Relaxed structures: P213 OsSi(110) on F-43m ZnS(110)

2 cells of OsSi(110) on 3 of ZnS(110), with [1-10] along [1-1-2]; the film is strained by −2.0% and −2.0% in the plane and +1.6% along its normal. The learned potential PET-MAD placed the film on the substrate, for up to three pairs of terminations. DFT then relaxed up to 6 Å on each side of the interface, with the rest of the substrate held and the rest of the film rigid, and the same atoms of each slab alone.

The interface (56 Os, 30 S, 56 Si and 30 Zn atoms), relaxed in r2SCAN+rVV10:
172
Lattice="3.7975 5.3705 0 -7.595 5.3705 0 0 0 56" pbc="T T F"
S -3.799 4.121 7.122
S -0.002 4.121 7.122
S -3.799 9.491 7.122
Zn -1.902 3.067 7.687
Zn 1.896 3.067 7.687
Zn -1.902 8.438 7.687
Zn -3.796 5.366 9.062
Zn 0.002 5.366 9.062
Zn -3.796 10.737 9.062
S -1.898 1.343 9.164
S -5.695 6.714 9.164
S -1.898 6.714 9.164
S -3.796 4.047 11.021
S 0.001 4.047 11.021
S -3.796 9.418 11.021
Zn -1.898 2.696 11.07
Zn 1.9 2.696 11.07
Zn -1.898 8.066 11.07
Zn 0 0 12.941
S -1.899 1.343 12.941
Zn -3.798 5.37 12.941
Zn 0 5.37 12.941
S -5.696 6.713 12.941
S -1.899 6.713 12.941
Zn -1.899 2.685 14.839
Zn 1.899 2.685 14.839
S -3.797 4.028 14.839
S 0 4.028 14.839
Zn -1.899 8.056 14.839
S -3.798 9.398 14.839
Zn 0 0 16.738
S -1.899 1.343 16.738
Zn -3.798 5.37 16.738
Zn 0 5.37 16.738
S -5.696 6.713 16.738
S -1.899 6.713 16.738
Zn -1.899 2.685 18.637
Zn 1.899 2.685 18.637
S -3.797 4.028 18.637
S 0 4.028 18.637
Zn -1.899 8.056 18.637
S -3.798 9.398 18.637
Zn 0.046 0.063 20.478
Zn -3.819 5.389 20.525
S -1.889 6.676 20.519
S 1.876 6.666 20.507
Zn -0.008 5.305 20.591
S -5.663 6.771 20.569
Zn -1.956 2.701 22.322
S 0.017 3.861 22.442
S -3.834 4.019 22.4
Zn -1.933 8.054 22.376
S -3.747 9.503 22.369
Zn -5.556 8.06 22.552
S -1.9 6.505 24.161
S 1.188 6.828 24.234
Zn -6.959 5.226 24.302
S -5.301 6.79 24.447
Zn -0.296 4.717 24.564
Zn -3.78 4.93 24.553
Si 2.427 6.29 25.831
Si -1.824 9.047 25.847
Os -0.427 7.139 26.082
Si 1.256 3.609 26.348
Si -2.579 6.283 26.455
Os -4.082 9.737 26.469
Os -3.772 4.404 27.132
Os -0.845 4.499 27.059
Os -4.727 7.136 27.064
Os 0.049 1.792 27.39
Si -2.256 2.712 27.816
Si -6.038 5.327 27.917
Os 1.474 5.733 28.017
Os -2.252 8.273 28.089
Si -0.741 6.314 28.557
Si -4.509 8.922 28.672
Si 0.161 3.57 29.088
Si -3.619 6.218 29.067
Si -0.665 0.933 29.669
Si -4.448 3.532 29.737
Os -2.243 4.319 29.668
Os -5.971 7.014 29.732
Os 1.96 4.348 30.567
Os -1.831 6.983 30.592
Os 1.023 7.023 30.559
Os -2.768 9.699 30.551
Os -0.382 2.934 31.413
Si -0.37 5.284 31.408
Os -4.179 5.619 31.413
Si -4.168 7.969 31.408
Si -2.63 3.547 31.989
Si -6.428 6.232 31.989
Si 2.111 6.228 32.526
Si -1.686 8.913 32.526
Si 1.231 3.517 33.099
Si -2.567 6.202 33.099
Os -0.356 6.997 33.098
Os -4.153 9.682 33.098
Os -0.856 4.316 33.947
Os -4.653 7.001 33.947
Os 0.081 1.618 33.976
Os -3.717 4.304 33.976
Si -2.269 2.598 34.818
Si -6.066 5.284 34.818
Os 1.517 5.619 34.822
Os -2.281 8.304 34.822
Si -0.732 6.232 35.399
Si -4.529 8.918 35.399
Si 0.213 3.543 35.936
Si -3.585 6.228 35.936
Si -0.668 0.832 36.508
Si -4.465 3.517 36.508
Os -2.255 4.312 36.508
Os -6.052 6.997 36.508
Os 1.98 4.304 37.386
Os -1.818 6.989 37.386
Os 1.043 7.001 37.357
Os -2.755 9.687 37.357
Os -0.382 2.934 38.232
Si -0.37 5.284 38.228
Os -4.179 5.619 38.232
Si -4.168 7.969 38.228
Si -2.63 3.547 38.808
Si -6.428 6.232 38.808
Si 2.111 6.228 39.346
Si -1.686 8.913 39.346
Si 1.231 3.517 39.918
Si -2.567 6.202 39.918
Os -0.356 6.997 39.917
Os -4.153 9.682 39.917
Os 0.081 1.618 40.795
Os -3.717 4.304 40.795
Os -0.856 4.316 40.766
Os -4.653 7.001 40.766
Si -2.269 2.598 41.638
Si -6.066 5.284 41.638
Os 1.517 5.619 41.642
Os -2.281 8.304 41.642
Si -0.732 6.232 42.218
Si -4.529 8.918 42.218
Si 0.213 3.543 42.755
Si -3.585 6.228 42.755
Si -0.668 0.832 43.327
Si -4.465 3.517 43.327
Os -2.255 4.312 43.327
Os -6.052 6.997 43.327
Os 1.023 7.012 44.138
Os -2.774 9.698 44.138
Os 1.957 4.304 44.19
Os -1.841 6.99 44.19
Os -0.377 2.907 45.037
Si -0.405 5.247 45.012
Os -4.175 5.592 45.037
Si -4.202 7.932 45.012
Si -2.643 3.575 45.638
Si -6.44 6.26 45.638
Si 2.033 6.157 46.117
Si -1.765 8.842 46.117
Os -0.36 6.977 46.642
Os -4.157 9.662 46.642
Si 1.17 3.463 46.901
Si -2.628 6.148 46.901
Os -0.99 4.311 47.529
Os -4.787 6.996 47.529
Os -0.07 1.546 47.593
Os -3.868 4.231 47.593
Si -2.301 2.507 48.321
Si -6.099 5.192 48.321
Os 1.464 5.491 48.375
Os -2.333 8.176 48.375
Si -0.792 6.26 48.923
Si -4.589 8.945 48.923

The strained slab of P213 OsSi(110) alone (56 Os and 56 Si atoms), relaxed in r2SCAN+rVV10:
112
Lattice="3.7975 5.3705 0 -7.595 5.3705 0 0 0 38.4" pbc="T T F"
Si 2.074 6.287 7.598
Si -1.723 8.972 7.598
Si 1.328 3.599 8.119
Si -2.47 6.284 8.119
Os -0.243 7.081 8.207
Os -4.04 9.767 8.207
Os -0.799 4.51 8.98
Os -4.596 7.195 8.98
Os 0.093 1.78 9.054
Os -3.704 4.466 9.054
Si -2.185 2.666 9.558
Si -5.983 5.351 9.558
Os 1.594 5.664 9.94
Os -2.204 8.349 9.94
Si -0.641 6.368 10.444
Si -4.438 9.053 10.444
Si 0.251 3.542 10.892
Si -3.547 6.227 10.892
Os -2.181 4.294 11.5
Os -5.978 6.98 11.5
Si -0.606 0.886 11.556
Si -4.403 3.571 11.556
Os 1.998 4.299 12.432
Os -1.8 6.984 12.432
Os 1.052 7.006 12.397
Os -2.746 9.691 12.397
Os -0.351 2.91 13.243
Si -0.34 5.26 13.239
Os -4.149 5.596 13.243
Si -4.137 7.945 13.239
Si -2.6 3.524 13.819
Si -6.397 6.209 13.819
Si 2.142 6.205 14.357
Si -1.656 8.89 14.357
Si 1.261 3.494 14.929
Si -2.536 6.179 14.929
Os -0.325 6.973 14.928
Os -4.123 9.659 14.928
Os 0.111 1.595 15.806
Os -3.686 4.28 15.806
Os -0.825 4.293 15.777
Os -4.623 6.978 15.777
Si -2.238 2.575 16.648
Si -6.036 5.26 16.648
Os 1.547 5.596 16.653
Os -2.25 8.281 16.653
Si -0.701 6.209 17.229
Si -4.499 8.894 17.229
Si 0.243 3.519 17.766
Si -3.554 6.205 17.766
Si -0.637 0.808 18.338
Si -4.435 3.494 18.338
Os -2.224 4.288 18.338
Os -6.021 6.973 18.338
Os 2.01 4.28 19.216
Os -1.787 6.966 19.216
Os 1.073 6.978 19.187
Os -2.724 9.663 19.187
Os -0.351 2.91 20.062
Si -0.34 5.26 20.058
Os -4.149 5.596 20.062
Si -4.137 7.945 20.058
Si -2.6 3.524 20.639
Si -6.397 6.209 20.639
Si 2.142 6.205 21.176
Si -1.656 8.89 21.176
Si 1.261 3.494 21.748
Si -2.536 6.179 21.748
Os -0.325 6.973 21.747
Os -4.123 9.659 21.747
Os 0.111 1.595 22.625
Os -3.686 4.28 22.625
Os -0.825 4.293 22.597
Os -4.623 6.978 22.597
Si -2.238 2.575 23.468
Si -6.036 5.26 23.468
Os 1.547 5.596 23.472
Os -2.25 8.281 23.472
Si -0.701 6.209 24.048
Si -4.499 8.894 24.048
Si 0.243 3.519 24.586
Si -3.554 6.205 24.586
Si -0.637 0.808 25.158
Si -4.435 3.494 25.158
Os -2.224 4.288 25.157
Os -6.021 6.973 25.157
Os 1.987 4.281 26.02
Os -1.81 6.966 26.02
Os 1.054 6.989 25.968
Os -2.744 9.674 25.968
Si -0.374 5.223 26.842
Si -4.172 7.908 26.842
Os -0.347 2.883 26.867
Os -4.144 5.569 26.867
Si -2.612 3.552 27.468
Si -6.41 6.237 27.468
Si 2.064 6.133 27.947
Si -1.734 8.819 27.947
Os -0.329 6.953 28.473
Os -4.127 9.638 28.473
Si 1.2 3.439 28.731
Si -2.597 6.125 28.731
Os -0.039 1.523 29.424
Os -3.837 4.208 29.424
Os -0.959 4.287 29.36
Os -4.757 6.973 29.36
Si -2.271 2.483 30.151
Si -6.068 5.169 30.151
Os 1.495 5.467 30.205
Os -2.302 8.152 30.205
Si -0.761 6.236 30.753
Si -4.559 8.922 30.753
